Relaxed structures from a DFT study of interstitial H in a stack of monoclinic HfO2(010) between Mo(110) electrodes

They can include metastable forms and reference structures, such as a clean host or a free molecule. Learned potentials proposed many of the starting structures, and made any amorphous part.

A periodic cell (HHf56Mo75O112), relaxed in r2SCAN:
244
Lattice="10.59 0 0 -1.6816 10.0883 0 0.6864 0.2743 29.7696" pbc="T T T"
Mo 1.246 3.597 0.022
Mo 6.819 7.624 0.013
Mo 9.148 2.9 0.058
Mo 1.409 6.319 0.104
Mo 1.705 8.905 0.059
Mo 9.01 0.209 0.159
Mo 6.689 5.015 0.155
Mo 4.969 0.59 2.13
Mo 5.176 3.269 2.147
Mo 2.743 5.299 2.142
Mo 3.027 7.989 2.146
Mo 7.621 1.24 2.164
Mo -0.194 1.923 2.233
Mo 2.471 2.599 2.187
Mo 7.925 3.963 2.179
Mo -0.022 4.605 2.195
Mo 5.409 5.946 2.176
Mo 8.166 6.683 2.198
Mo 0.265 7.269 2.188
Mo 5.711 8.654 2.163
Mo 8.451 9.344 2.2
Mo 0.552 9.997 2.17
Mo 8.871 0.243 4.412
Mo 1.002 0.919 4.39
Mo 3.714 1.594 4.358
Mo 6.427 2.273 4.372
Mo 9.121 2.939 4.405
Mo 1.258 3.612 4.382
Mo 3.965 4.284 4.364
Mo 6.672 4.965 4.396
Mo 9.387 5.623 4.419
Mo 1.501 6.282 4.373
Mo 4.228 6.975 4.373
Mo 6.941 7.643 4.374
Mo -0.946 8.32 4.427
Mo 1.777 8.985 4.352
Mo 4.482 9.664 4.391
Mo 2.969 7.959 6.528
Mo 4.95 0.558 6.567
Mo 7.663 1.266 6.591
Mo 10.361 1.916 6.619
Mo 2.536 2.615 6.567
Mo 5.208 3.281 6.586
Mo 7.91 3.953 6.634
Mo 0.026 4.619 6.606
Mo 2.727 5.293 6.558
Mo 5.47 5.984 6.598
Mo 0.295 7.334 6.598
Mo 5.696 8.654 6.635
Mo 8.399 9.313 6.626
Mo 0.556 10.022 6.592
Mo 8.127 6.629 6.687
Mo 1.081 0.885 8.638
Mo 4.041 7.037 8.642
Mo 6.355 2.25 8.678
Mo 1.383 3.553 8.72
Mo 9.505 5.611 8.741
Mo 1.785 8.997 8.707
Mo 8.787 0.208 8.805
Mo 3.805 1.666 8.843
Mo 9.179 2.872 8.765
Mo 3.956 4.36 8.774
Mo -0.944 8.312 8.814
Mo 4.538 9.708 8.775
Mo 6.454 5.038 8.894
Mo 1.429 6.218 8.869
Mo 7.021 7.642 8.928
O 3.476 8.546 10.265
O 6.831 3.487 10.367
O 9.438 4.239 10.394
O 0.473 9.152 10.393
O 9.033 1.483 10.549
H 1.602 3.501 10.499
O 6.718 6.27 10.68
O 3.551 1.479 10.852
O 1.429 6.379 10.939
Hf 0 2.644 11.342
Hf 5.022 7.419 11.26
Hf 5.236 2.553 11.395
Hf -0.287 7.391 11.389
Hf 2.659 4.894 11.641
Hf 7.905 4.768 11.724
Hf 2.095 9.755 11.725
Hf 7.446 9.893 11.777
O 0.258 0.834 12.286
O 5.535 0.755 12.282
O 4.417 5.853 12.319
O 9.642 5.851 12.468
O 1.328 3.525 12.729
O 6.027 8.528 12.666
O 3.968 3.461 12.821
O 8.659 8.478 12.799
O 9.262 3.394 12.858
O 6.597 3.478 12.851
O 3.355 8.436 12.936
O 0.735 8.468 12.851
O 8.131 0.835 13.232
O 2.882 0.785 13.299
O 7.139 5.883 13.282
O 1.956 5.832 13.392
Hf 0.141 4.865 13.928
Hf 5.387 4.867 13.911
Hf 4.692 9.84 13.872
Hf -0.562 9.856 13.879
Hf 2.746 2.56 14.308
Hf 8.025 2.575 14.336
Hf 7.292 7.616 14.312
Hf 2.015 7.613 14.363
O 0.984 1.543 14.904
O 6.274 1.518 14.935
O 5.425 6.642 14.922
O 0.16 6.608 14.975
O 8.693 9.012 15.34
O 4.161 3.966 15.361
O 9.46 3.972 15.367
O 3.403 9.029 15.414
O 6.057 9.009 15.404
O 1.515 3.952 15.46
O 6.797 3.978 15.465
O 0.74 9.017 15.467
O 8.94 1.547 15.848
O 8.107 6.587 15.849
O 3.633 1.562 15.868
O 2.82 6.594 15.926
Hf 0.12 2.578 16.475
Hf 5.41 2.575 16.482
Hf -0.7 7.631 16.496
Hf 4.596 7.621 16.506
Hf 2.832 4.82 16.931
Hf 8.123 4.83 16.921
Hf 2.016 9.883 16.925
Hf 7.309 9.88 16.903
O 10.761 0.82 17.525
O 4.625 5.852 17.545
O 5.456 0.837 17.56
O 9.896 5.868 17.553
O 5.881 8.495 17.947
O 1.414 3.439 17.961
O 4.066 3.442 18.049
O 6.711 3.438 17.962
O 9.36 3.437 18.02
O 0.589 8.487 17.967
O 8.521 8.489 18.025
O 3.236 8.493 18.065
O 8.104 0.819 18.436
O 7.253 5.871 18.444
O 2.816 0.824 18.458
O 1.974 5.863 18.466
Hf 0.197 4.84 19.074
Hf 5.492 4.833 19.083
Hf -0.639 9.884 19.07
Hf 4.653 9.88 19.083
Hf 2.779 2.578 19.52
Hf 8.08 2.576 19.5
Hf 1.939 7.621 19.522
Hf 7.231 7.621 19.505
O 1.015 1.549 20.124
O 0.168 6.596 20.135
O 5.456 6.594 20.141
O 6.315 1.541 20.152
O 9.498 3.974 20.524
O 8.655 9.008 20.521
O 1.564 3.977 20.637
O 4.21 3.973 20.568
O 6.857 3.971 20.628
O 0.711 9.017 20.636
O 3.363 9.015 20.566
O 6.005 9.005 20.638
O 8.972 1.541 21.011
O 8.104 6.585 21.033
O 3.657 1.558 21.062
O 2.81 6.59 21.069
Hf 0.147 2.596 21.658
Hf 5.446 2.587 21.672
Hf -0.723 7.632 21.662
Hf 4.579 7.612 21.69
Hf 2.869 4.84 22.127
Hf 8.146 4.832 22.098
Hf 2.002 9.877 22.102
Hf 7.292 9.881 22.078
O 5.458 0.835 22.736
O 10.764 0.814 22.682
O 4.65 5.854 22.745
O 9.927 5.855 22.692
O 6.755 3.437 23.135
O 9.389 3.419 23.14
O 1.473 3.469 23.138
O 0.549 8.509 23.146
O 3.195 8.49 23.24
O 5.833 8.484 23.176
O 8.485 8.472 23.174
O 4.116 3.453 23.265
O 8.102 0.786 23.614
O 2.884 0.783 23.691
O 2.025 5.886 23.695
O 7.293 5.869 23.678
Hf 0.214 4.873 24.234
Hf -0.706 9.898 24.245
Hf 5.539 4.822 24.301
Hf 4.594 9.896 24.267
Hf 2.853 2.561 24.689
Hf 8.172 2.551 24.658
Hf 1.852 7.659 24.712
Hf 7.186 7.654 24.688
O 1.079 1.6 25.169
O 0.09 6.643 25.244
O 6.417 1.498 25.365
O 5.408 6.589 25.355
O 9.529 3.999 25.573
O 8.522 9.066 25.644
O 6.939 3.885 25.788
O 4.315 4.03 25.838
O 3.231 9.061 25.774
O 1.623 3.932 25.901
O 0.563 8.982 25.873
O 5.876 8.984 25.89
O 9.251 1.49 26.09
O 3.884 1.672 26.244
O 2.69 6.654 26.336
O 7.993 6.685 26.31
Hf 4.448 7.665 26.805
Hf 0.348 2.56 26.894
Hf 9.736 7.686 26.869
Hf 5.696 2.555 26.997
Hf 8.296 4.831 27.16
Hf 2.971 4.853 27.198
Hf 1.571 10.138 27.234
Hf 7.007 10.054 27.214
O 1.517 1.029 27.605
O 10.049 5.827 27.624
O 7.225 1.324 27.914
O 9.347 3.262 27.925
O 4.544 5.996 28.056
O 6.649 4.106 28.295
O 8.534 9.065 28.302
O 4.973 0.355 28.377
Mo 1.722 1.288 29.636
Mo 10.077 6.019 29.614
Mo 5.054 9.99 29.552
Mo 4.593 4.488 29.657
Mo 5.005 7.3 29.707
Mo -0.269 8.578 29.694
Mo 4.357 1.888 29.764
Mo 7.196 2.496 29.751

A periodic cell (HHf56Mo75O112), relaxed in r2SCAN:
244
Lattice="10.59 0 0 -1.6816 10.0883 0 0.6864 0.2743 29.7696" pbc="T T T"
Mo 1.248 3.628 0.028
Mo 6.811 7.657 0.013
Mo 9.156 2.929 0.059
Mo 1.417 6.349 0.102
Mo 1.711 8.936 0.056
Mo 9.008 0.238 0.16
Mo 6.689 5.049 0.155
Mo 4.968 0.621 2.133
Mo 5.175 3.301 2.146
Mo 2.743 5.336 2.146
Mo 3.03 8.025 2.148
Mo 7.621 1.275 2.169
Mo -0.191 1.957 2.233
Mo 2.474 2.635 2.195
Mo 7.927 3.999 2.171
Mo -0.016 4.639 2.194
Mo 5.413 5.979 2.175
Mo 8.176 6.715 2.203
Mo 0.273 7.305 2.19
Mo 5.712 8.685 2.164
Mo 8.456 9.377 2.197
Mo 0.557 10.034 2.175
Mo 8.872 0.279 4.401
Mo 1.004 0.95 4.397
Mo 3.71 1.635 4.373
Mo 6.425 2.314 4.364
Mo 9.123 2.977 4.402
Mo 1.254 3.649 4.383
Mo 3.967 4.327 4.371
Mo 6.668 5.003 4.389
Mo 9.387 5.666 4.409
Mo 1.501 6.326 4.375
Mo 4.222 7.013 4.376
Mo 6.941 7.685 4.374
Mo -0.936 8.362 4.428
Mo 1.777 9.025 4.367
Mo 4.478 9.704 4.4
Mo 4.954 0.608 6.572
Mo 7.658 1.302 6.584
Mo 10.347 1.945 6.602
Mo 2.533 2.653 6.568
Mo 5.197 3.321 6.588
Mo 7.906 3.995 6.617
Mo 0.023 4.663 6.612
Mo 2.73 5.33 6.568
Mo 5.475 6.041 6.594
Mo 0.3 7.368 6.613
Mo 2.954 8.015 6.564
Mo 5.69 8.691 6.631
Mo 8.4 9.351 6.618
Mo 0.557 10.065 6.622
Mo 8.139 6.676 6.664
Mo 1.037 0.959 8.667
Mo 6.365 2.279 8.664
Mo 9.148 2.921 8.734
Mo 1.306 3.639 8.688
Mo 3.986 4.441 8.722
Mo 4.033 7.062 8.656
Mo 8.793 0.244 8.788
Mo 6.536 5.074 8.828
Mo 9.487 5.649 8.761
Mo -0.926 8.363 8.815
Mo 1.814 9.166 8.793
Mo 4.525 9.753 8.782
Mo 3.771 1.669 8.904
Mo 1.412 6.196 8.941
Mo 7.048 7.694 8.908
H 1.706 2.119 10.003
O 3.539 8.535 10.288
O 6.748 3.545 10.395
O 9.388 4.242 10.394
O 0.5 9.036 10.446
O 8.99 1.496 10.535
O 3.696 3.373 10.495
O 6.796 6.281 10.657
O 1.453 6.444 10.988
Hf 5.086 7.351 11.23
Hf -0.015 2.645 11.27
Hf -0.338 7.363 11.402
Hf 5.283 2.553 11.461
Hf 2.652 4.885 11.606
Hf 7.903 4.747 11.75
Hf 2.102 9.624 11.742
Hf 7.415 9.896 11.759
O 4.461 5.758 12.249
O 5.411 0.735 12.31
O 0.188 0.832 12.303
O 9.636 5.815 12.499
O 1.347 3.515 12.6
O 6 8.518 12.662
O 8.633 8.457 12.77
O 6.631 3.448 12.874
O 9.278 3.363 12.864
O 0.705 8.42 12.894
O 3.317 8.393 12.943
O 4.053 3.401 12.977
O 2.821 0.816 13.106
O 8.064 0.828 13.197
O 7.111 5.875 13.278
O 1.983 5.775 13.411
Hf -0.586 9.84 13.831
Hf 0.16 4.816 13.91
Hf 5.387 4.83 13.947
Hf 4.669 9.816 13.876
Hf 2.763 2.52 14.317
Hf 8.039 2.549 14.338
Hf 7.272 7.605 14.306
Hf 1.994 7.557 14.383
O 1.001 1.5 14.901
O 5.391 6.631 14.914
O 6.284 1.489 14.95
O 0.16 6.556 14.983
O 8.683 8.988 15.315
O 1.532 3.903 15.433
O 9.473 3.946 15.369
O 4.171 3.958 15.436
O 3.392 8.996 15.413
O 6.043 8.994 15.399
O 6.805 3.955 15.461
O 0.73 8.999 15.458
O 3.656 1.508 15.819
O 8.956 1.511 15.831
O 8.094 6.569 15.839
O 2.804 6.57 15.956
Hf 0.126 2.549 16.466
Hf 5.418 2.551 16.491
Hf -0.707 7.615 16.48
Hf 4.586 7.599 16.516
Hf 2.834 4.79 16.94
Hf 8.13 4.815 16.921
Hf 2.007 9.848 16.926
Hf 7.304 9.856 16.902
O 10.753 0.797 17.524
O 5.439 0.815 17.569
O 4.619 5.835 17.561
O 9.891 5.856 17.552
O 1.412 3.423 17.948
O 5.876 8.477 17.946
O 6.713 3.422 17.959
O 9.363 3.415 18.016
O 0.584 8.465 17.961
O 8.517 8.467 18.015
O 4.069 3.412 18.065
O 3.23 8.473 18.067
O 2.804 0.812 18.439
O 8.096 0.805 18.424
O 7.252 5.853 18.443
O 1.974 5.84 18.481
Hf 0.195 4.826 19.071
Hf 5.492 4.816 19.09
Hf -0.641 9.865 19.067
Hf 4.65 9.866 19.086
Hf 2.777 2.558 19.526
Hf 8.082 2.561 19.499
Hf 1.935 7.6 19.526
Hf 7.229 7.604 19.506
O 1.014 1.53 20.123
O 0.163 6.582 20.134
O 5.458 6.578 20.146
O 6.318 1.527 20.154
O 9.497 3.961 20.521
O 8.652 8.994 20.515
O 1.564 3.959 20.634
O 4.21 3.962 20.576
O 6.86 3.955 20.627
O 0.71 9.003 20.633
O 3.363 9.001 20.567
O 6.005 8.991 20.637
O 8.973 1.527 21.006
O 8.104 6.572 21.032
O 3.661 1.541 21.055
O 2.809 6.58 21.073
Hf 0.146 2.586 21.658
Hf 5.447 2.577 21.675
Hf -0.725 7.622 21.662
Hf 4.58 7.601 21.693
Hf 2.869 4.829 22.129
Hf 8.146 4.822 22.1
Hf 2.001 9.863 22.104
Hf 7.29 9.87 22.079
O 5.455 0.827 22.738
O 10.762 0.805 22.68
O 4.648 5.846 22.749
O 9.926 5.846 22.691
O 6.754 3.431 23.137
O 9.389 3.409 23.139
O 1.471 3.463 23.136
O 0.548 8.502 23.144
O 3.196 8.482 23.243
O 5.833 8.48 23.175
O 8.484 8.463 23.171
O 4.117 3.443 23.267
O 8.101 0.782 23.612
O 2.882 0.778 23.685
O 2.025 5.88 23.696
O 7.294 5.863 23.678
Hf 0.215 4.87 24.235
Hf -0.705 9.894 24.245
Hf 5.54 4.818 24.305
Hf 4.594 9.894 24.27
Hf 8.173 2.547 24.663
Hf 2.852 2.555 24.691
Hf 7.186 7.649 24.689
Hf 1.852 7.653 24.716
O 1.078 1.596 25.168
O 0.089 6.642 25.244
O 6.42 1.494 25.37
O 5.41 6.587 25.355
O 9.529 4 25.572
O 8.522 9.066 25.639
O 6.942 3.882 25.791
O 4.319 4.031 25.842
O 3.23 9.063 25.776
O 1.626 3.929 25.902
O 0.565 8.983 25.874
O 5.877 8.984 25.888
O 9.253 1.49 26.093
O 3.886 1.671 26.238
O 2.693 6.651 26.333
O 7.995 6.687 26.311
Hf 4.449 7.667 26.805
Hf 0.35 2.559 26.895
Hf 9.735 7.695 26.87
Hf 5.696 2.557 27.003
Hf 8.3 4.836 27.163
Hf 2.973 4.852 27.201
Hf 1.577 10.139 27.236
Hf 6.999 10.057 27.22
O 1.526 1.036 27.606
O 10.051 5.84 27.629
O 7.238 1.348 27.918
O 9.356 3.275 27.926
O 4.543 6.007 28.059
O 6.65 4.127 28.297
O 8.538 9.086 28.3
O 4.979 0.398 28.375
Mo 1.728 1.317 29.634
Mo 10.082 6.048 29.618
Mo 5.057 10.025 29.557
Mo 4.6 4.513 29.656
Mo 5.008 7.331 29.701
Mo -0.268 8.611 29.696
Mo 4.352 1.918 29.761
Mo 7.2 2.527 29.756

A periodic cell (HHf56Mo75O112), relaxed in r2SCAN:
244
Lattice="10.59 0 0 -1.6816 10.0883 0 0.6864 0.2743 29.7696" pbc="T T T"
Mo 1.24 3.611 0.023
Mo 6.808 7.639 0.014
Mo 9.147 2.917 0.056
Mo 1.404 6.334 0.102
Mo 1.695 8.918 0.054
Mo 9.006 0.225 0.16
Mo 6.687 5.034 0.152
Mo 4.955 0.605 2.127
Mo 5.168 3.288 2.146
Mo 2.736 5.317 2.14
Mo 3.022 8.006 2.143
Mo 7.612 1.259 2.16
Mo -0.2 1.941 2.23
Mo 2.462 2.621 2.186
Mo 7.916 3.982 2.176
Mo -0.03 4.627 2.192
Mo 5.404 5.962 2.174
Mo 8.16 6.702 2.203
Mo 0.258 7.289 2.187
Mo 5.703 8.672 2.162
Mo 8.444 9.361 2.196
Mo 0.548 10.017 2.173
Mo 8.862 0.267 4.403
Mo 0.987 0.941 4.386
Mo 3.704 1.618 4.36
Mo 6.412 2.296 4.362
Mo 9.109 2.965 4.396
Mo 1.245 3.634 4.379
Mo 3.953 4.309 4.36
Mo 6.66 4.991 4.397
Mo 9.375 5.646 4.416
Mo 1.493 6.306 4.372
Mo 4.217 6.997 4.371
Mo 6.934 7.663 4.374
Mo -0.953 8.345 4.425
Mo 1.766 9.008 4.356
Mo 4.469 9.683 4.387
Mo 2.965 7.975 6.534
Mo 4.942 0.586 6.565
Mo 7.646 1.292 6.57
Mo 10.329 1.957 6.592
Mo 2.517 2.631 6.553
Mo 5.191 3.305 6.581
Mo 7.896 3.985 6.627
Mo 0.008 4.663 6.603
Mo 2.721 5.315 6.553
Mo 5.459 6.004 6.605
Mo 0.285 7.352 6.6
Mo 5.682 8.676 6.623
Mo 8.396 9.348 6.628
Mo 0.559 10.038 6.588
Mo 8.124 6.669 6.682
Mo 0.987 1.008 8.649
Mo 4.035 7.042 8.648
Mo 6.352 2.274 8.665
Mo 9.136 2.9 8.737
Mo 1.383 3.654 8.695
Mo 1.771 8.989 8.673
Mo 8.743 0.223 8.808
Mo 3.783 1.682 8.827
Mo 3.922 4.359 8.797
Mo 9.492 5.645 8.755
Mo -0.921 8.389 8.808
Mo 4.55 9.734 8.767
Mo 6.456 5.058 8.882
Mo 1.412 6.203 8.934
Mo 7.037 7.661 8.919
O 3.534 8.579 10.27
H 1.262 1.384 10.367
O 6.823 3.495 10.369
O 9.442 4.216 10.369
O 0.578 9.052 10.414
O 9.038 1.465 10.537
O 6.756 6.273 10.668
O 3.633 1.402 10.814
O 1.442 6.447 10.979
Hf 5.062 7.399 11.241
Hf 0.047 2.615 11.269
Hf 5.244 2.531 11.398
Hf -0.333 7.415 11.414
Hf 2.665 4.936 11.614
Hf 7.931 4.725 11.741
Hf 2.102 9.711 11.766
Hf 7.436 9.909 11.81
O 5.534 0.745 12.318
O 4.432 5.858 12.32
O 10.749 0.858 12.439
O 9.656 5.825 12.454
O 1.348 3.536 12.609
O 6.022 8.519 12.673
O 3.98 3.454 12.809
O 8.655 8.448 12.781
O 9.262 3.382 12.865
O 6.605 3.454 12.861
O 0.711 8.456 12.889
O 3.336 8.423 12.961
O 8.097 0.827 13.241
O 2.866 0.78 13.278
O 7.144 5.866 13.273
O 1.964 5.806 13.408
Hf 0.152 4.835 13.903
Hf 5.392 4.852 13.903
Hf 4.687 9.827 13.89
Hf -0.575 9.853 13.891
Hf 2.767 2.546 14.308
Hf 8.035 2.568 14.341
Hf 7.288 7.595 14.314
Hf 2.003 7.587 14.378
O 1.026 1.532 14.941
O 5.429 6.625 14.926
O 6.287 1.502 14.961
O 0.149 6.578 14.972
O 8.69 8.995 15.338
O 1.53 3.937 15.436
O 4.171 3.953 15.36
O 9.475 3.961 15.372
O 3.403 9.013 15.431
O 6.059 8.99 15.412
O 6.807 3.969 15.468
O 0.741 8.995 15.487
O 8.959 1.529 15.842
O 3.654 1.545 15.853
O 2.821 6.581 15.938
O 8.107 6.574 15.851
Hf 0.13 2.569 16.473
Hf 5.42 2.565 16.485
Hf -0.697 7.616 16.495
Hf 4.601 7.609 16.51
Hf 2.837 4.806 16.929
Hf 8.13 4.818 16.922
Hf 2.019 9.869 16.93
Hf 7.312 9.87 16.906
O 10.757 0.811 17.534
O 4.628 5.838 17.547
O 5.452 0.831 17.575
O 9.9 5.859 17.558
O 1.418 3.434 17.954
O 6.716 3.43 17.967
O 9.364 3.428 18.026
O 0.59 8.475 17.978
O 5.882 8.486 17.953
O 8.523 8.477 18.024
O 4.069 3.431 18.051
O 3.239 8.483 18.071
O 8.102 0.812 18.434
O 7.256 5.862 18.446
O 2.812 0.819 18.453
O 1.979 5.852 18.469
Hf 0.201 4.832 19.075
Hf 5.495 4.825 19.085
Hf -0.637 9.875 19.07
Hf 4.655 9.873 19.086
Hf 2.782 2.57 19.521
Hf 8.083 2.569 19.501
Hf 1.94 7.612 19.523
Hf 7.233 7.613 19.505
O 1.019 1.542 20.127
O 0.17 6.587 20.139
O 5.458 6.586 20.144
O 6.321 1.533 20.159
O 9.501 3.969 20.528
O 8.656 9.002 20.522
O 1.568 3.97 20.637
O 4.213 3.968 20.57
O 6.861 3.964 20.63
O 0.713 9.01 20.64
O 3.365 9.01 20.57
O 6.008 8.997 20.641
O 8.976 1.535 21.011
O 8.107 6.58 21.035
O 3.661 1.552 21.06
O 2.813 6.585 21.072
Hf 0.15 2.591 21.658
Hf 5.449 2.583 21.672
Hf -0.721 7.627 21.661
Hf 4.582 7.607 21.69
Hf 2.871 4.836 22.127
Hf 8.148 4.828 22.098
Hf 2.004 9.871 22.103
Hf 7.293 9.876 22.078
O 5.457 0.833 22.739
O 10.765 0.81 22.683
O 4.651 5.851 22.746
O 9.928 5.852 22.694
O 6.756 3.435 23.138
O 9.391 3.415 23.142
O 1.474 3.467 23.139
O 0.549 8.507 23.148
O 3.197 8.487 23.243
O 5.834 8.482 23.178
O 8.486 8.469 23.175
O 4.118 3.45 23.267
O 8.102 0.784 23.613
O 2.883 0.781 23.69
O 2.026 5.883 23.697
O 7.295 5.867 23.68
Hf 0.215 4.872 24.234
Hf -0.706 9.896 24.245
Hf 5.541 4.822 24.301
Hf 4.594 9.896 24.267
Hf 2.851 2.56 24.686
Hf 8.172 2.55 24.658
Hf 1.851 7.657 24.712
Hf 7.186 7.653 24.688
O 1.078 1.599 25.169
O 0.09 6.642 25.246
O 6.418 1.497 25.367
O 5.409 6.589 25.356
O 9.53 3.999 25.574
O 8.521 9.067 25.645
O 6.941 3.884 25.789
O 4.318 4.033 25.84
O 3.229 9.064 25.776
O 1.624 3.931 25.903
O 0.563 8.982 25.874
O 5.876 8.985 25.89
O 9.251 1.49 26.091
O 3.885 1.675 26.242
O 2.69 6.655 26.336
O 7.994 6.687 26.312
Hf 4.448 7.667 26.803
Hf 0.347 2.56 26.892
Hf 9.735 7.689 26.869
Hf 5.695 2.56 26.994
Hf 8.297 4.833 27.159
Hf 2.972 4.855 27.197
Hf 1.573 10.141 27.229
Hf 7.002 10.056 27.215
O 1.518 1.032 27.604
O 10.049 5.831 27.628
O 7.225 1.335 27.915
O 9.346 3.264 27.926
O 4.542 6.003 28.057
O 6.647 4.117 28.295
O 8.53 9.076 28.304
O 4.971 0.369 28.378
Mo 1.721 1.304 29.632
Mo 10.067 6.03 29.617
Mo 5.051 10.006 29.554
Mo 4.592 4.499 29.653
Mo 5 7.316 29.704
Mo -0.27 8.595 29.696
Mo 4.35 1.902 29.761
Mo 7.185 2.51 29.752
